Relaxed structures: I4/mcm TlInSe2(100) on F-43m InP(111)B

2 cells of TlInSe2(100) on 8 of InP(111)B, with [010] along [10-1]; the film is strained by +5.0% and +3.1% in the plane and −2.5% along its normal. The learned potential PET-MAD placed the film on the substrate, for up to three pairs of terminations. DFT then relaxed up to 6 Å on each side of the interface, with the rest of the substrate held and the rest of the film rigid, and the same atoms of each slab alone.

The interface (80 In, 56 P, 48 Se and 24 Tl atoms), relaxed in r2SCAN+rVV10:
208
Lattice="8.3241 0 0 0 14.4177 0 0 0 60.48" pbc="T T F"
P 6.245 6.01 6.702
P 2.083 13.219 6.702
In 6.247 3.839 8.271
In 4.372 7.098 8.277
In 8.122 7.091 8.278
In 2.085 11.048 8.271
In 0.21 14.307 8.277
In 3.959 14.3 8.278
P 6.247 1.202 8.86
P 2.085 8.411 8.86
In 2.088 3.614 9.161
In 6.25 10.823 9.161
P 2.087 1.191 9.451
P 4.189 4.822 9.452
P 8.31 4.817 9.451
P 6.249 8.4 9.451
P 0.026 12.03 9.452
P 4.149 12.025 9.451
In 6.242 1.203 11.64
In 2.08 8.412 11.64
In 2.081 1.203 11.977
In 0.002 4.806 11.976
In 4.161 4.806 11.977
In 6.243 8.412 11.977
In 4.164 12.015 11.976
In 8.323 12.015 11.977
P 0 2.403 12.737
P 4.162 2.403 12.737
P 2.081 6.007 12.737
P 6.243 6.007 12.737
P 0 9.612 12.737
P 4.162 9.612 12.737
P 2.081 13.216 12.737
P 6.243 13.216 12.737
In 0 2.403 15.285
In 4.162 2.403 15.285
In 2.081 6.007 15.285
In 6.243 6.007 15.285
In 0 9.612 15.285
In 4.162 9.612 15.285
In 2.081 13.216 15.285
In 6.243 13.216 15.285
P 0 0 16.135
P 4.162 0 16.135
P 2.081 3.604 16.135
P 6.243 3.604 16.135
P 0 7.209 16.135
P 4.162 7.209 16.135
P 2.081 10.813 16.135
P 6.243 10.813 16.135
In 0 0 18.683
In 4.162 0 18.683
In 2.081 3.604 18.683
In 6.243 3.604 18.683
In 0 7.209 18.683
In 4.162 7.209 18.683
In 2.081 10.813 18.683
In 6.243 10.813 18.683
P 2.081 1.202 19.533
P 6.243 1.202 19.533
P 0 4.806 19.533
P 4.162 4.806 19.533
P 2.081 8.41 19.533
P 6.243 8.41 19.533
P 0 12.015 19.533
P 4.162 12.015 19.533
In 2.081 1.202 22.082
In 6.243 1.202 22.082
In 0 4.806 22.082
In 4.162 4.806 22.082
In 2.081 8.41 22.082
In 6.243 8.41 22.082
In 0 12.015 22.082
In 4.162 12.015 22.082
P 0 2.403 22.931
P 4.162 2.403 22.931
P 2.081 6.007 22.931
P 6.243 6.007 22.931
P 0 9.612 22.931
P 4.162 9.612 22.931
P 2.081 13.216 22.931
P 6.243 13.216 22.931
In 2.081 13.192 25.45
In 0.02 2.39 25.474
In 4.137 2.375 25.489
In 2.063 6.008 25.504
In 6.248 6.041 25.496
In 8.304 9.615 25.504
In 4.186 9.657 25.473
In 6.226 13.177 25.466
P 6.246 3.611 26.277
P 4.148 7.228 26.295
P 2.083 10.799 26.302
P 4.151 14.371 26.322
P 8.32 14.411 26.285
P 2.073 3.594 26.394
P 6.244 10.823 26.421
P 0.001 7.215 26.459
In 0.147 0.078 28.824
In 6.023 3.518 28.787
In 4.062 7.179 28.828
In 2.395 11.108 28.844
In 3.938 13.756 28.827
In 2.332 3.303 28.933
In 0.115 7.74 28.993
In 5.851 11.333 28.999
P 6.064 0.971 29.356
P 0.024 11.987 29.383
P 6.094 8.705 29.526
P 4.151 4.823 29.925
P 2.26 8.69 29.913
P 2.226 0.971 29.954
Se 8.306 4.258 30.04
Se 5.791 1.286 31.61
Se 0.481 12.16 31.622
Se 5.731 8.585 31.787
In 7.924 6.771 32.332
Tl 2.755 6.94 32.338
In 7.621 3.171 32.358
Tl 3.02 14.206 32.634
Tl 3.647 3.617 32.727
Tl 3.102 10.468 32.729
In 7.35 13.996 32.905
In 7.293 10.37 32.959
Se 6.333 4.906 33.749
Se 0.562 1.438 33.892
Se 5.905 12.255 34.149
Se 0.609 8.883 34.229
Se 4.683 1.469 35.232
Se 1.892 5.06 35.246
Se 4.65 8.706 35.201
Se 1.844 12.296 35.285
In 3.288 3.277 36.599
Tl 7.45 3.285 36.565
In 3.284 6.882 36.561
Tl 7.445 6.889 36.588
In 3.288 10.486 36.599
Tl 7.45 10.494 36.565
In 3.284 14.091 36.561
Tl 7.445 14.098 36.588
Se 1.893 1.458 37.931
Se 4.679 5.1 37.931
Se 1.893 8.667 37.931
Se 4.679 12.309 37.931
Se 6.059 1.456 39.159
Se 0.515 5.098 39.156
Se 6.059 8.665 39.159
Se 0.515 12.307 39.156
Tl 3.282 3.285 40.52
In 7.447 3.278 40.493
Tl 3.288 6.889 40.498
In 7.45 6.881 40.531
Tl 3.282 10.494 40.52
In 7.447 10.486 40.493
Tl 3.288 14.098 40.498
In 7.45 14.09 40.531
Se 0.517 1.495 41.863
Se 6.055 5.062 41.864
Se 0.517 8.704 41.863
Se 6.055 12.271 41.864
Se 4.677 1.494 43.088
Se 1.897 5.06 43.091
Se 4.677 8.702 43.088
Se 1.897 12.269 43.091
Tl 7.45 3.285 44.43
In 3.284 6.882 44.425
Tl 7.45 10.494 44.43
In 3.284 14.091 44.425
In 3.288 3.277 44.463
Tl 7.445 6.889 44.452
In 3.288 10.486 44.463
Tl 7.445 14.098 44.452
Se 1.893 1.458 45.796
Se 4.679 5.1 45.795
Se 1.893 8.667 45.796
Se 4.679 12.309 45.795
Se 6.059 1.456 47.023
Se 0.515 5.098 47.02
Se 6.059 8.665 47.023
Se 0.515 12.307 47.02
Tl 3.282 3.285 48.385
In 7.447 3.278 48.358
Tl 3.288 6.889 48.362
In 7.45 6.881 48.396
Tl 3.282 10.494 48.385
In 7.447 10.486 48.358
Tl 3.288 14.098 48.362
In 7.45 14.09 48.396
Se 0.536 1.482 49.697
Se 6.037 5.064 49.694
Se 0.536 8.69 49.697
Se 6.037 12.273 49.694
Se 4.695 1.567 51.042
Se 1.867 5.167 51.039
Se 4.695 8.776 51.042
Se 1.867 12.376 51.039
Tl 7.813 0.023 52.306
Tl 7.07 3.627 52.299
Tl 7.813 7.232 52.306
Tl 7.07 10.836 52.299
In 3.174 3.304 52.416
In 3.384 6.909 52.41
In 3.174 10.513 52.416
In 3.384 14.118 52.41
Se 1.915 1.436 53.719
Se 4.643 5.045 53.718
Se 1.915 8.645 53.719
Se 4.643 12.254 53.718

The strained slab of I4/mcm TlInSe2(100) alone (24 In, 48 Se and 24 Tl atoms), relaxed in r2SCAN+rVV10:
96
Lattice="8.3241 0 0 0 14.4177 0 0 0 35.84" pbc="T T F"
Se 6.059 1.483 6.741
Se 0.481 5.092 6.738
Se 6.061 8.694 6.74
Se 0.483 12.302 6.735
In 7.529 3.227 8.031
In 7.338 6.834 8.037
In 7.532 10.438 8.03
In 7.34 14.042 8.037
Tl 2.878 6.489 8.145
Tl 2.884 13.692 8.145
Tl 3.654 2.889 8.156
Tl 3.659 10.097 8.157
Se 0.539 1.369 9.398
Se 6.015 4.97 9.405
Se 0.538 8.578 9.398
Se 6.016 12.178 9.404
Se 4.696 1.466 10.706
Se 1.869 5.049 10.705
Se 4.696 8.675 10.706
Se 1.869 12.258 10.705
In 3.285 3.252 12.044
Tl 7.446 3.26 12.011
In 3.281 6.857 12.006
Tl 7.441 6.865 12.034
In 3.285 10.461 12.044
Tl 7.446 10.469 12.011
In 3.281 14.066 12.006
Tl 7.441 14.073 12.034
Se 1.89 1.433 13.377
Se 4.676 5.075 13.377
Se 1.89 8.642 13.377
Se 4.676 12.284 13.377
Se 6.055 1.431 14.604
Se 0.511 5.073 14.602
Se 6.055 8.64 14.604
Se 0.511 12.282 14.602
In 7.443 3.253 15.939
Tl 3.284 6.865 15.943
In 7.443 10.462 15.939
Tl 3.284 14.074 15.943
Tl 3.279 3.26 15.966
In 7.447 6.857 15.977
Tl 3.279 10.469 15.966
In 7.447 14.066 15.977
Se 0.514 1.471 17.309
Se 6.052 5.038 17.309
Se 0.514 8.68 17.309
Se 6.052 12.247 17.309
Se 4.674 1.469 18.534
Se 1.893 5.035 18.537
Se 4.674 8.678 18.534
Se 1.893 12.244 18.537
In 3.285 3.252 19.909
Tl 7.446 3.26 19.876
In 3.281 6.857 19.871
Tl 7.441 6.865 19.898
In 3.285 10.461 19.909
Tl 7.446 10.469 19.876
In 3.281 14.066 19.871
Tl 7.441 14.073 19.898
Se 1.89 1.433 21.242
Se 4.676 5.075 21.241
Se 1.89 8.642 21.242
Se 4.676 12.284 21.241
Se 6.055 1.431 22.469
Se 0.511 5.073 22.466
Se 6.055 8.64 22.469
Se 0.511 12.282 22.466
Tl 3.279 3.26 23.831
In 7.443 3.253 23.803
Tl 3.284 6.865 23.808
In 7.447 6.857 23.841
Tl 3.279 10.469 23.831
In 7.443 10.462 23.803
Tl 3.284 14.074 23.808
In 7.447 14.066 23.841
Se 0.533 1.457 25.143
Se 6.033 5.039 25.14
Se 0.533 8.666 25.143
Se 6.033 12.248 25.14
Se 4.692 1.543 26.488
Se 1.864 5.143 26.485
Se 4.692 8.752 26.488
Se 1.864 12.352 26.485
Tl 7.067 3.603 27.745
Tl 7.067 10.812 27.745
Tl 7.81 -0.001 27.752
Tl 7.81 7.207 27.752
In 3.171 3.279 27.861
In 3.381 6.885 27.855
In 3.171 10.488 27.861
In 3.381 14.093 27.855
Se 1.912 1.411 29.165
Se 4.64 5.021 29.164
Se 1.912 8.62 29.165
Se 4.64 12.23 29.164
